Relaxed surfaces of Co6Pt18BP3 (P4/mmm)

Miller indices refer to the conventional cell with roughly a = 7.7 Å, c = 6.8 Å. A slab's termination, or an adsorbate's site, needn't be the most stable one. Unless it was free, the lattice is the bulk crystal's, which may come from another functional.

A (001) slab (2 B, 12 Co, 6 P and 36 Pt atoms, net moment 34.9 μB), relaxed in r2SCAN with the first 28 atoms held:
56
Lattice="7.7254 0 0 0 7.7254 0 0 0 26.314" pbc="T T F"
P 3.863 0 5.944
P 0 3.863 5.944
P 3.863 3.863 5.922
B 0 0 6.611
Pt 1.933 0 7.267
Pt 5.792 0 7.267
Pt 0 1.933 7.267
Pt 3.863 1.943 7.265
Pt 1.943 3.863 7.265
Pt 5.782 3.863 7.265
Pt 0 5.792 7.267
Pt 3.863 5.782 7.265
Co 0 0 9.237
Pt 3.863 0 9.237
Co 1.902 1.902 9.237
Co 5.824 1.902 9.237
Pt 0 3.863 9.237
Co 3.863 3.863 9.237
Co 1.902 5.824 9.237
Co 5.824 5.824 9.237
Pt 3.863 1.941 11.147
Pt 1.941 3.863 11.147
Pt 5.785 3.863 11.147
Pt 3.863 5.785 11.147
Pt 1.888 0 11.199
Pt 5.838 0 11.199
Pt 0 1.888 11.199
Pt 0 5.838 11.199
B 0 0 12.634
P 3.863 0 12.624
P 0 3.863 12.624
P 3.863 3.863 12.615
Pt 1.887 0 14.029
Pt 5.839 0 14.029
Pt 0 1.887 14.029
Pt 0 5.839 14.029
Pt 3.863 1.938 14.079
Pt 1.938 3.863 14.079
Pt 5.788 3.863 14.079
Pt 3.863 5.788 14.079
Co 0 0 16.002
Pt 3.863 0 15.998
Co 1.919 1.919 16.019
Co 5.806 1.919 16.019
Pt 0 3.863 15.998
Co 3.863 3.863 16.034
Co 1.919 5.806 16.019
Co 5.806 5.806 16.019
Pt 1.89 0 17.802
Pt 5.835 0 17.802
Pt 0 1.89 17.802
Pt 3.863 1.969 17.801
Pt 1.969 3.863 17.801
Pt 5.756 3.863 17.801
Pt 0 5.835 17.802
Pt 3.863 5.756 17.801

A (001) slab (2 B, 12 Co, 6 P and 36 Pt atoms, net moment 34.9 μB), relaxed in r2SCAN with the first 28 atoms held:
56
Lattice="7.7254 0 0 0 7.7254 0 0 0 26.314" pbc="T T F"
Pt 1.89 0 6.012
Pt 5.835 0 6.012
Pt 0 1.89 6.012
Pt 3.863 1.969 6.012
Pt 1.969 3.863 6.012
Pt 5.756 3.863 6.012
Pt 0 5.835 6.012
Pt 3.863 5.756 6.012
Co 0 0 7.812
Pt 3.863 0 7.816
Co 1.919 1.919 7.795
Co 5.806 1.919 7.795
Pt 0 3.863 7.816
Co 3.863 3.863 7.78
Co 1.919 5.806 7.795
Co 5.806 5.806 7.795
Pt 3.863 1.941 9.732
Pt 1.941 3.863 9.732
Pt 5.785 3.863 9.732
Pt 3.863 5.785 9.732
Pt 1.888 0 9.784
Pt 5.838 0 9.784
Pt 0 1.888 9.784
Pt 0 5.838 9.784
B 0 0 11.199
P 3.863 0 11.199
P 0 3.863 11.199
P 3.863 3.863 11.199
Pt 1.886 0 12.618
Pt 5.84 0 12.618
Pt 0 1.886 12.618
Pt 0 5.84 12.618
Pt 3.863 1.94 12.67
Pt 1.94 3.863 12.67
Pt 5.786 3.863 12.67
Pt 3.863 5.786 12.67
Co 0 0 14.533
Pt 3.863 0 14.577
Co 1.927 1.927 14.585
Co 5.799 1.927 14.585
Pt 0 3.863 14.577
Co 3.863 3.863 14.565
Co 1.927 5.799 14.585
Co 5.799 5.799 14.585
Pt 1.932 0 16.537
Pt 5.794 0 16.537
Pt 0 1.932 16.537
Pt 0 5.794 16.537
Pt 3.863 1.944 16.553
Pt 1.944 3.863 16.553
Pt 5.782 3.863 16.553
Pt 3.863 5.782 16.553
B 0 0 17.196
P 3.863 0 17.866
P 0 3.863 17.866
P 3.863 3.863 17.897

A (001) slab with H2O added as an adsorbate (2 B, 12 Co, 2 H, 1 O, 6 P and 36 Pt atoms, net moment 34.7 μB), relaxed in r2SCAN with the first 28 atoms held:
59
Lattice="7.7254 0 0 0 7.7254 0 0 0 26.314" pbc="T T F"
Pt 1.89 0 6.012
Pt 5.835 0 6.012
Pt 0 1.89 6.012
Pt 3.863 1.969 6.012
Pt 1.969 3.863 6.012
Pt 5.756 3.863 6.012
Pt 0 5.835 6.012
Pt 3.863 5.756 6.012
Co 0 0 7.812
Pt 3.863 0 7.816
Co 1.919 1.919 7.795
Co 5.806 1.919 7.795
Pt 0 3.863 7.816
Co 3.863 3.863 7.78
Co 1.919 5.806 7.795
Co 5.806 5.806 7.795
Pt 3.863 1.941 9.732
Pt 1.941 3.863 9.732
Pt 5.785 3.863 9.732
Pt 3.863 5.785 9.732
Pt 1.888 0 9.784
Pt 5.838 0 9.784
Pt 0 1.888 9.784
Pt 0 5.838 9.784
B 0 0 11.199
P 3.863 0 11.199
P 0 3.863 11.199
P 3.863 3.863 11.199
Pt 5.835 0.007 12.612
Pt 7.718 1.891 12.612
Pt 0.002 5.838 12.609
Pt 1.887 7.724 12.609
Pt 3.863 1.943 12.674
Pt 1.941 3.863 12.67
Pt 5.783 3.862 12.674
Pt 3.862 5.785 12.67
Co 7.723 0.002 14.536
Pt 3.871 0.006 14.577
Co 1.91 1.918 14.584
Co 5.817 1.909 14.584
Co 3.863 3.862 14.561
Pt 7.719 3.855 14.577
Co 1.905 5.821 14.572
Co 5.807 5.815 14.584
Pt 1.901 0.003 16.513
Pt 1.939 3.868 16.529
Pt 3.857 5.787 16.529
Pt 7.722 5.824 16.513
Pt 5.817 0.012 16.563
Pt 3.86 1.948 16.552
Pt 7.714 1.909 16.563
Pt 5.777 3.866 16.552
B 7.724 0.001 17.478
P 0.003 3.879 17.836
P 3.847 7.723 17.836
P 3.853 3.873 17.887
O 0.117 7.608 19.095
H 1.058 0.05 19.286
H 7.675 6.667 19.286

A (001) slab with NH3 added as an adsorbate (2 B, 12 Co, 3 H, 1 N, 6 P and 36 Pt atoms, net moment 34.7 μB), relaxed in r2SCAN with the first 28 atoms held:
60
Lattice="7.7254 0 0 0 7.7254 0 0 0 26.314" pbc="T T F"
Pt 1.89 0 6.012
Pt 5.835 0 6.012
Pt 0 1.89 6.012
Pt 3.863 1.969 6.012
Pt 1.969 3.863 6.012
Pt 5.756 3.863 6.012
Pt 0 5.835 6.012
Pt 3.863 5.756 6.012
Co 0 0 7.812
Pt 3.863 0 7.816
Co 1.919 1.919 7.795
Co 5.806 1.919 7.795
Pt 0 3.863 7.816
Co 3.863 3.863 7.78
Co 1.919 5.806 7.795
Co 5.806 5.806 7.795
Pt 3.863 1.941 9.732
Pt 1.941 3.863 9.732
Pt 5.785 3.863 9.732
Pt 3.863 5.785 9.732
Pt 1.888 0 9.784
Pt 5.838 0 9.784
Pt 0 1.888 9.784
Pt 0 5.838 9.784
B 0 0 11.199
P 3.863 0 11.199
P 0 3.863 11.199
P 3.863 3.863 11.199
Pt 1.89 0.007 12.611
Pt 0.006 1.89 12.611
Pt 7.721 5.837 12.609
Pt 5.837 7.721 12.609
Pt 3.863 1.943 12.675
Pt 1.943 3.863 12.675
Pt 5.783 3.863 12.674
Pt 3.863 5.784 12.673
Co 0 0.001 14.538
Pt 3.863 0.002 14.577
Co 1.906 1.906 14.581
Co 5.816 1.912 14.587
Pt 0.002 3.86 14.577
Co 3.864 3.863 14.563
Co 1.913 5.815 14.586
Co 5.821 5.82 14.577
Pt 1.903 0.009 16.539
Pt 0.009 1.903 16.544
Pt 3.864 1.945 16.544
Pt 1.946 3.863 16.542
Pt 5.783 3.864 16.538
Pt 3.864 5.783 16.536
Pt 7.721 5.825 16.527
Pt 5.825 7.719 16.532
B 0.001 0.001 17.521
P 0 3.868 17.831
P 3.866 7.724 17.831
P 3.865 3.867 17.891
N 7.722 7.718 19.128
H 6.868 0.429 19.473
H 0.802 0.506 19.481
H 0.039 6.758 19.465
